Relaxed structures: I4/mmm Sr3Ti2O7(001) on Imma Zn2SnO4(001) [spinel (100)]

5 cells of Sr3Ti2O7(001) on 2 of Zn2SnO4(001), with [120] along [110]; the film is strained by +1.2% and −2.9% in the plane and +0.8% along its normal. The learned potential PET-MAD placed the film on the substrate, for up to three pairs of terminations. DFT then relaxed up to 6 Å on each side of the interface, with the rest of the substrate held and the rest of the film rigid, and the same atoms of each slab alone.

The strained slab of I4/mmm Sr3Ti2O7(001) alone (70 O, 30 Sr and 20 Ti atoms), relaxed in r2SCAN+rVV10:
120
Lattice="5.9844 6.236 0 -5.9844 6.236 0 0 0 32" pbc="T T F"
O 2.399 2.803 6.957
O -1.192 4.05 6.957
O -4.783 5.296 6.957
O 3.596 6.543 6.957
O 0.005 7.79 6.957
Sr 0.002 1.563 7.147
Sr 1.199 5.304 7.147
Sr -2.391 6.551 7.147
Sr 2.397 9.047 7.147
Sr -1.194 10.294 7.147
O -1.792 2.179 8.915
Ti 2.398 2.81 8.881
O 0.601 3.425 8.924
Ti -1.193 4.057 8.882
O -2.989 4.672 8.924
O 2.996 4.674 8.916
Ti -4.784 5.304 8.882
O -0.595 5.921 8.916
O 5.389 5.919 8.924
Ti 3.594 6.551 8.881
O -4.185 7.168 8.915
O 1.798 7.167 8.923
Ti 0.004 7.798 8.881
O -1.792 8.414 8.924
O 0.602 9.662 8.916
Sr 0.004 1.56 10.904
O 2.399 2.804 10.89
O -1.192 4.051 10.89
O -4.783 5.298 10.89
Sr 1.201 5.302 10.904
Sr -2.39 6.549 10.904
O 3.595 6.546 10.89
O 0.005 7.793 10.89
Sr 2.397 9.043 10.904
Sr -1.193 10.29 10.904
O -1.791 2.181 12.846
O 0.603 3.426 12.847
O -2.988 4.673 12.847
O 2.997 4.676 12.846
O -0.594 5.923 12.846
O 5.39 5.921 12.847
O -4.185 7.17 12.846
O 1.799 7.168 12.847
O -1.791 8.415 12.847
O 0.603 9.664 12.846
Ti 2.398 2.805 12.874
Ti -1.193 4.052 12.874
Ti -4.783 5.3 12.874
Ti 3.595 6.547 12.874
Ti 0.004 7.794 12.874
Sr 0.004 1.558 14.666
Sr 1.201 5.3 14.666
Sr -2.39 6.547 14.666
Sr 2.398 9.041 14.666
Sr -1.193 10.289 14.666
O 2.399 2.805 14.845
O -1.192 4.052 14.845
O -4.783 5.299 14.845
O 3.595 6.546 14.845
O 0.005 7.793 14.845
O 0.006 1.556 17.154
O 1.203 5.298 17.154
O -2.388 6.545 17.154
O 2.4 9.04 17.154
O -1.191 10.287 17.154
Sr 2.398 2.806 17.333
Sr -1.193 4.053 17.333
Sr -4.784 5.3 17.333
Sr 3.595 6.547 17.333
Sr 0.004 7.794 17.333
Ti 0.005 1.558 19.125
Ti 1.201 5.299 19.125
Ti -2.389 6.546 19.125
Ti 2.398 9.041 19.125
Ti -1.192 10.288 19.125
O -1.79 2.179 19.153
O 0.603 3.429 19.152
O -2.988 4.676 19.152
O 2.997 4.674 19.153
O -0.594 5.921 19.153
O 5.39 5.923 19.152
O -4.184 7.168 19.153
O 1.799 7.17 19.152
O -1.791 8.417 19.152
O 0.603 9.662 19.153
O 0.006 1.555 21.102
Sr 2.4 2.809 21.089
Sr -1.191 4.056 21.089
Sr -4.782 5.303 21.089
O 1.203 5.296 21.102
O -2.388 6.544 21.102
Sr 3.597 6.55 21.089
Sr 0.006 7.798 21.089
O 2.399 9.038 21.102
O -1.191 10.285 21.102
Ti 0.006 1.566 23.118
O -1.793 2.174 23.073
O 0.602 3.424 23.084
O -2.989 4.671 23.084
O 2.995 4.669 23.073
Ti 1.203 5.308 23.118
O -0.596 5.916 23.073
O 5.39 5.919 23.084
Ti -2.388 6.555 23.118
O -4.186 7.163 23.073
O 1.799 7.166 23.084
O -1.792 8.413 23.084
Ti 2.4 9.049 23.118
O 0.601 9.657 23.073
Ti -1.191 10.296 23.118
Sr 2.399 2.813 24.849
Sr -1.191 4.06 24.849
Sr -4.782 5.307 24.849
Sr 3.596 6.554 24.849
Sr 0.006 7.802 24.849
O 0.006 1.552 25.038
O 1.203 5.294 25.038
O -2.388 6.541 25.038
O 2.4 9.035 25.038
O -1.191 10.282 25.038

The interface (166 O, 24 Sn, 30 Sr, 20 Ti and 48 Zn atoms), relaxed in r2SCAN+rVV10:
288
Lattice="5.9844 6.236 0 -5.9844 6.236 0 0 0 60.48" pbc="T T F"
Zn -3.006 4.676 7.884
Zn 2.978 4.676 7.884
O -0.004 0.123 8.133
O -0.002 2.992 8.134
O -0.004 6.359 8.133
O -0.002 9.228 8.134
Zn -1.316 1.558 8.27
Zn 1.309 1.557 8.276
O -2.995 6.438 8.323
O 2.989 6.438 8.323
Zn -1.316 7.794 8.27
Zn 1.309 7.793 8.276
O -2.995 9.149 8.322
O 2.989 9.149 8.322
Zn -0.003 4.676 8.999
Zn -0.003 10.912 8.999
O -4.354 4.675 10.359
O -1.631 4.677 10.362
O 1.63 4.675 10.359
O 4.353 4.677 10.362
Sn -2.993 6.254 10.433
Sn 2.992 6.254 10.433
O -4.377 7.794 10.435
O -1.608 7.794 10.436
O 1.607 7.794 10.435
O 4.376 7.794 10.436
Sn -2.992 9.334 10.432
Sn 2.992 9.334 10.432
Zn 0.001 1.558 11.633
Zn 0.001 7.794 11.633
O -2.993 3.232 12.466
O 2.992 3.232 12.466
O -2.993 6.123 12.466
O 2.992 6.123 12.466
Zn -4.488 4.677 12.56
Zn -1.496 4.677 12.56
Zn 1.496 4.677 12.56
Zn 4.488 4.677 12.56
O 0 3.224 12.687
O 0 6.13 12.687
O 0 9.46 12.687
O 0 12.366 12.687
Zn -2.992 7.795 13.503
Zn 2.992 7.795 13.503
Sn 0 0 14.725
O -1.399 1.559 14.731
O 1.399 1.559 14.731
Sn 0 3.118 14.725
O -1.399 4.677 14.719
O 1.399 4.677 14.719
Sn 0 6.236 14.725
O -1.399 7.795 14.731
O 1.399 7.795 14.731
Sn 0 9.354 14.725
O -1.399 10.913 14.719
O 1.399 10.913 14.719
Zn -2.992 4.677 15.947
Zn 2.992 4.677 15.947
O 0 0.106 16.763
O 0 3.013 16.763
O 0 6.341 16.763
O 0 9.248 16.763
Zn -1.496 1.559 16.89
Zn 1.496 1.559 16.89
Zn -1.496 7.795 16.89
Zn 1.496 7.795 16.89
O -2.992 6.341 17.017
O 2.992 6.341 17.017
O -2.992 9.248 17.017
O 2.992 9.248 17.017
Zn 0 4.677 17.833
Zn 0 10.913 17.833
O -4.391 7.795 19.049
O -1.593 7.795 19.049
O 1.593 7.795 19.049
O 4.391 7.795 19.049
Sn -2.992 3.118 19.055
Sn 2.992 3.118 19.055
O -4.391 4.677 19.06
O -1.593 4.677 19.06
O 1.593 4.677 19.06
O 4.391 4.677 19.06
Sn -2.992 6.236 19.055
Sn 2.992 6.236 19.055
Zn 0 1.559 20.277
Zn 0 7.795 20.277
O -2.992 3.224 21.093
O 2.992 3.224 21.093
O -2.992 6.13 21.093
O 2.992 6.13 21.093
Zn -4.488 4.677 21.22
Zn -1.496 4.677 21.22
Zn 1.496 4.677 21.22
Zn 4.488 4.677 21.22
O 0 3.224 21.346
O 0 6.13 21.346
O 0 9.46 21.346
O 0 12.366 21.346
Zn -2.992 7.795 22.163
Zn 2.992 7.795 22.163
Sn 0 0 23.384
O -1.399 1.559 23.39
O 1.399 1.559 23.39
Sn 0 3.118 23.384
O -1.399 4.677 23.379
O 1.399 4.677 23.379
Sn 0 6.236 23.384
O -1.399 7.795 23.39
O 1.399 7.795 23.39
Sn 0 9.354 23.384
O -1.399 10.913 23.379
O 1.399 10.913 23.379
Zn -2.992 4.677 24.606
Zn 2.992 4.677 24.606
O 0 0.106 25.423
O 0 3.013 25.423
O 0 6.341 25.423
O 0 9.248 25.423
Zn -1.496 1.559 25.549
Zn 1.496 1.559 25.549
Zn -1.496 7.795 25.549
Zn 1.496 7.795 25.549
O -2.992 6.341 25.676
O 2.992 6.341 25.676
O -2.992 9.248 25.676
O 2.992 9.248 25.676
Zn 0 4.677 26.492
Zn 0 10.913 26.492
Sn 3.003 3.138 27.714
O -4.375 4.66 27.713
O -1.612 4.691 27.71
O 1.591 4.684 27.72
O 4.395 4.675 27.721
Sn -2.997 6.246 27.704
Sn 2.983 6.218 27.714
O -4.361 7.812 27.659
O -1.587 7.806 27.732
O 1.586 7.784 27.731
O 4.364 7.776 27.658
Sn 2.997 9.341 27.705
Zn 0.001 1.548 28.758
Zn 0 7.796 28.999
O -2.975 3.163 29.747
O -0.031 3.281 29.7
O -3.012 6.184 29.745
O 0.037 12.304 29.731
O 3 3.27 29.758
Zn -1.546 4.782 29.839
O 2.988 6.095 29.762
Zn 1.539 10.798 29.843
Zn 1.487 4.742 29.95
Zn -1.486 10.863 29.958
O -0.044 6.162 30.124
O 0.033 9.427 30.132
Zn -2.883 7.872 30.829
Zn 2.892 7.719 30.855
Sn -0.201 3.06 31.648
Sn -5.757 6.289 31.685
O 1.356 1.695 31.841
O -1.33 1.424 31.859
O -1.545 4.56 31.998
O -4.439 4.764 32.012
O 1.108 4.529 32.148
Sn -0.192 6.177 32.2
O 1.376 7.674 32.187
O -1.392 7.907 32.183
Sn 0.172 9.399 32.208
O -1.105 11.066 32.17
O -0.458 6.022 34.232
O 0.401 9.532 34.249
Sr -3.02 4.666 34.257
O -4.404 7.101 34.538
O -1.746 2.191 34.56
O 2.937 4.659 34.645
Sr -1.926 8.406 34.636
Sr 0.673 3.513 34.691
Sr 5.199 5.837 34.691
Sr 1.837 7.175 34.653
O -2.439 6.493 36.307
Ti -1.81 2.228 36.385
O -1.214 4.08 36.418
O -4.881 5.23 36.432
Ti -4.277 7.117 36.367
O -0.059 7.772 36.447
O 2.324 9.032 36.373
O 2.323 2.757 36.508
Ti 2.943 4.674 36.475
O 1.126 5.295 36.511
Ti -0.654 5.942 36.542
O 3.55 6.538 36.534
Ti 0.553 9.643 36.539
O -1.242 10.235 36.498
O -0.058 1.533 36.608
Sr 0.556 3.358 38.44
Sr -3.049 4.664 38.423
O -0.704 5.945 38.407
Sr 5.328 5.963 38.444
Sr 1.804 7.156 38.443
Sr -1.911 8.419 38.444
O 0.576 9.616 38.414
O -1.889 2.232 38.475
O 2.938 4.647 38.49
O -4.193 7.084 38.466
O -0.055 1.54 40.41
Ti -1.85 2.166 40.437
O 2.339 2.789 40.409
O -1.251 4.036 40.409
Ti 2.937 4.66 40.437
O -4.842 5.283 40.409
O 1.142 5.281 40.41
Ti -0.653 5.907 40.437
O -2.448 6.528 40.41
O 3.536 6.53 40.409
Ti -4.244 7.154 40.437
O -0.055 7.778 40.409
O 2.339 9.023 40.41
Ti 0.544 9.649 40.437
O -1.251 10.27 40.41
Sr 0.543 3.413 42.229
Sr -3.047 4.66 42.229
Sr 5.331 5.907 42.229
Sr 1.74 7.155 42.229
Sr -1.85 8.402 42.229
O -1.849 2.165 42.408
O 2.938 4.66 42.408
O -0.652 5.907 42.408
O -4.243 7.154 42.408
O 0.545 9.648 42.408
O 0.545 3.411 44.718
O -3.045 4.658 44.718
O 5.333 5.906 44.718
O 1.742 7.153 44.718
O -1.848 8.4 44.718
Sr -1.85 2.166 44.897
Sr 2.937 4.66 44.897
Sr -0.653 5.908 44.897
Sr -4.244 7.155 44.897
Sr 0.544 9.649 44.897
O -0.055 1.542 46.716
O 2.34 2.787 46.717
Ti 0.544 3.412 46.689
O -1.251 4.034 46.717
Ti -3.046 4.66 46.689
O -4.841 5.281 46.717
O 1.142 5.283 46.716
Ti 5.332 5.907 46.689
O -2.448 6.53 46.716
O 3.537 6.529 46.717
Ti 1.741 7.154 46.689
O -0.054 7.776 46.717
Ti -1.85 8.401 46.689
O 2.339 9.025 46.716
O -1.252 10.272 46.716
Sr -1.848 2.169 48.652
O 0.545 3.41 48.666
O -3.045 4.657 48.666
Sr 2.939 4.664 48.652
Sr -0.651 5.911 48.652
O 5.333 5.904 48.666
Sr -4.242 7.158 48.652
O 1.742 7.151 48.666
O -1.849 8.398 48.666
Sr 0.546 9.652 48.652
O -0.055 1.538 50.648
O 2.338 2.782 50.637
O -1.253 4.029 50.637
O -4.844 5.276 50.637
O 1.142 5.279 50.648
O -2.449 6.526 50.648
O 3.535 6.523 50.637
O -0.056 7.771 50.637
O 2.338 9.021 50.648
O -1.252 10.268 50.648
Ti 0.546 3.421 50.681
Ti -3.045 4.668 50.681
Ti 5.333 5.915 50.681
Ti 1.743 7.162 50.681
Ti -1.848 8.409 50.681
Sr -1.849 2.173 52.412
Sr 2.939 4.668 52.412
Sr -0.652 5.915 52.412
Sr -4.242 7.162 52.412
Sr 0.545 9.656 52.412
O 0.545 3.407 52.601
O -3.045 4.654 52.601
O 5.333 5.901 52.601
O 1.742 7.149 52.601
O -1.848 8.396 52.601
